Relaxed structures: Ba2Pd3As3

In Ba2Pd3As3, one Ba atom in 8 (next to 8 As and 6 Pd) was replaced by Ca, Sr or Cs. All runs used one cell of 32 atoms, in which the atoms and the lattice relaxed.

Ca substituting for Ba (next to 8 As and 6 Pd) in Ba2Pd3As3 (Immm), 1 in 8, relaxed in r2SCAN:
32
Lattice="4.4464 4.4831 0 4.4462 -4.4829 0 2.2232 2.2416 -18.0152" pbc="T T T"
Pd 4.446 0 -17.988
Pd 2.223 2.242 -17.988
Pd 6.67 2.242 -17.99
Pd 4.446 4.483 -17.985
As 6.669 0.004 -16.584
As 6.67 4.479 -16.584
Ba 4.442 2.241 -15.394
Ba 8.897 2.242 -15.394
Pd 6.67 0.09 -14.002
Pd 6.669 4.393 -14.002
As 4.446 0 -12.855
As 4.446 4.483 -12.855
Ba 2.223 2.242 -11.665
Ca 6.67 2.242 -11.585
As 4.446 0 -10.318
As 4.446 4.483 -10.318
Pd 6.67 0.076 -9.111
Pd 4.502 2.242 -9.069
Pd 8.837 2.242 -9.069
Pd 6.669 4.407 -9.111
As 2.223 2.242 -7.823
As 6.67 2.242 -7.743
Ba 4.446 0 -6.398
Ba 4.446 4.483 -6.398
As 2.223 2.242 -5.158
As 6.67 2.242 -5.13
Pd 4.454 -2.241 -3.923
Pd 4.439 2.242 -3.923
Ba 2.222 0.004 -2.588
Ba 6.67 -0.003 -2.588
As 4.446 -2.24 -1.368
As 4.447 2.241 -1.368

Ca substituting for Ba (next to 8 As and 6 Pd) in Ba2Pd3As3 (Immm), 1 in 8, relaxed in PBEsol:
32
Lattice="4.3944 4.4201 0 4.3942 -4.4199 0 2.1972 2.2101 -17.8552" pbc="T T T"
Pd 4.394 0 -17.829
Pd 2.197 2.21 -17.83
Pd 6.592 2.21 -17.832
Pd 4.394 4.42 -17.827
As 6.591 0.005 -16.432
As 6.592 4.415 -16.432
Ba 4.387 2.21 -15.264
Ba 8.796 2.211 -15.264
Pd 6.591 0.092 -13.889
Pd 6.592 4.328 -13.889
As 4.394 0 -12.754
As 4.394 4.42 -12.754
Ba 2.197 2.21 -11.571
Ca 6.592 2.21 -11.483
As 4.394 0 -10.225
As 4.394 4.42 -10.226
Pd 6.592 0.057 -9.022
Pd 4.436 2.21 -8.976
Pd 8.747 2.21 -8.976
Pd 6.591 4.364 -9.022
As 2.197 2.21 -7.747
As 6.592 2.21 -7.671
Ba 4.394 0 -6.333
Ba 4.394 4.42 -6.333
As 2.197 2.21 -5.106
As 6.592 2.21 -5.077
Pd 4.402 -2.21 -3.887
Pd 4.387 2.21 -3.887
Ba 2.197 0.003 -2.562
Ba 6.592 -0.003 -2.562
As 4.394 -2.209 -1.365
As 4.395 2.21 -1.365

Sr substituting for Ba (next to 8 As and 6 Pd) in Ba2Pd3As3 (Immm), 1 in 8, relaxed in r2SCAN:
32
Lattice="4.4498 4.4963 0 4.4497 -4.4962 0 2.2249 2.2481 -18.0707" pbc="T T T"
Pd 4.45 0 -18.056
Pd 2.225 2.248 -18.057
Pd 6.675 2.248 -18.057
Pd 4.45 4.496 -18.055
As 6.675 0.001 -16.657
As 6.675 4.495 -16.657
Ba 4.449 2.248 -15.459
Ba 8.901 2.248 -15.459
Pd 6.675 0.043 -14.091
Pd 6.675 4.454 -14.091
As 4.45 0 -12.909
As 4.45 4.496 -12.91
Ba 2.225 2.248 -11.696
Sr 6.675 2.248 -11.658
As 4.45 0 -10.327
As 4.45 4.496 -10.328
Pd 6.675 0.037 -9.095
Pd 4.476 2.248 -9.059
Pd 8.873 2.248 -9.059
Pd 6.674 4.459 -9.095
As 2.225 2.248 -7.812
As 6.675 2.248 -7.773
Ba 4.45 0 -6.398
Ba 4.45 4.496 -6.398
As 2.225 2.248 -5.157
As 6.675 2.248 -5.142
Pd 4.454 -2.248 -3.933
Pd 4.446 2.248 -3.933
Ba 2.224 0.002 -2.595
Ba 6.675 -0.001 -2.595
As 4.45 -2.247 -1.381
As 4.45 2.247 -1.381

Sr substituting for Ba (next to 8 As and 6 Pd) in Ba2Pd3As3 (Immm), 1 in 8, relaxed in PBEsol:
32
Lattice="4.3968 4.4335 0 4.3967 -4.4335 0 2.1984 2.2168 -17.9039" pbc="T T T"
Pd 4.397 0 -17.891
Pd 2.198 2.217 -17.891
Pd 6.595 2.217 -17.892
Pd 4.397 4.434 -17.889
As 6.595 0.002 -16.497
As 6.595 4.432 -16.497
Ba 4.395 2.217 -15.321
Ba 8.796 2.217 -15.321
Pd 6.595 0.043 -13.967
Pd 6.595 4.39 -13.967
As 4.397 0 -12.801
As 4.397 4.434 -12.801
Ba 2.198 2.217 -11.595
Sr 6.595 2.217 -11.552
As 4.397 0 -10.231
As 4.397 4.434 -10.232
Pd 6.596 0.028 -9.008
Pd 4.417 2.217 -8.969
Pd 8.774 2.217 -8.969
Pd 6.595 4.406 -9.008
As 2.198 2.217 -7.735
As 6.595 2.217 -7.697
Ba 4.397 0 -6.333
Ba 4.397 4.434 -6.333
As 2.198 2.217 -5.104
As 6.595 2.217 -5.089
Pd 4.401 -2.217 -3.896
Pd 4.393 2.217 -3.896
Ba 2.198 0.002 -2.569
Ba 6.596 -0.001 -2.569
As 4.397 -2.216 -1.376
As 4.397 2.216 -1.376

Cs substituting for Ba (next to 8 As and 6 Pd) in Ba2Pd3As3 (Immm), 1 in 8, relaxed in r2SCAN:
32
Lattice="4.4636 4.5668 0 4.4635 -4.5667 0 2.2318 2.2834 -18.0864" pbc="T T T"
As 6.695 -0.004 -16.71
As 6.695 4.571 -16.71
Ba 4.471 2.284 -15.49
Ba 8.92 2.283 -15.49
Pd 6.695 -0.014 -14.188
Pd 6.695 4.58 -14.188
As 4.464 0 -13.011
As 4.464 4.567 -13.01
Ba 2.232 2.283 -11.726
Cs 6.695 2.283 -11.735
As 4.464 0 -10.256
As 4.464 4.567 -10.258
Pd 4.504 -2.284 -8.994
Pd 6.696 -0.054 -9.026
Pd 2.231 0.054 -9.026
Pd 4.423 2.284 -8.994
As 2.232 2.283 -7.75
As 6.695 2.283 -7.82
Ba 4.464 0 -6.364
Ba 4.464 4.567 -6.364
As 2.232 2.283 -5.106
As 6.695 2.283 -5.136
Pd 4.457 -2.283 -3.933
Pd 4.47 2.283 -3.933
Ba 2.232 -0.003 -2.583
Ba 6.695 0.004 -2.583
As 4.464 -2.284 -1.398
As 4.464 2.284 -1.398
Pd 0 0 -0.003
Pd 4.464 0 -0.008
Pd 2.232 2.283 -0.01
Pd 6.695 2.283 -0.008

Cs substituting for Ba (next to 8 As and 6 Pd) in Ba2Pd3As3 (Immm), 1 in 8, relaxed in PBEsol:
32
Lattice="4.4093 4.4971 0 4.4091 -4.4969 0 2.2047 2.2485 -17.9105" pbc="T T T"
As 6.614 -0.003 -16.539
As 6.614 4.5 -16.539
Ba 4.415 2.249 -15.34
Ba 8.812 2.249 -15.34
Pd 6.614 -0.014 -14.044
Pd 6.614 4.511 -14.044
As 4.409 0 -12.876
As 4.409 4.497 -12.875
Ba 2.205 2.249 -11.611
Cs 6.614 2.249 -11.629
As 4.409 0 -10.169
As 4.409 4.497 -10.17
Pd 4.446 -2.249 -8.909
Pd 2.204 0.045 -8.941
Pd 6.614 -0.045 -8.941
Pd 4.373 2.249 -8.909
As 2.205 2.249 -7.668
As 6.614 2.249 -7.745
Ba 4.409 0 -6.3
Ba 4.409 4.497 -6.3
As 2.205 2.249 -5.053
As 6.614 2.249 -5.086
Pd 4.402 -2.248 -3.896
Pd 4.416 2.249 -3.896
Ba 2.204 -0.004 -2.559
Ba 6.614 0.004 -2.559
As 4.409 -2.249 -1.39
As 4.409 2.249 -1.39
Pd 0 0 -0.003
Pd 4.409 0 -0.008
Pd 2.205 2.249 -0.009
Pd 6.614 2.249 -0.006
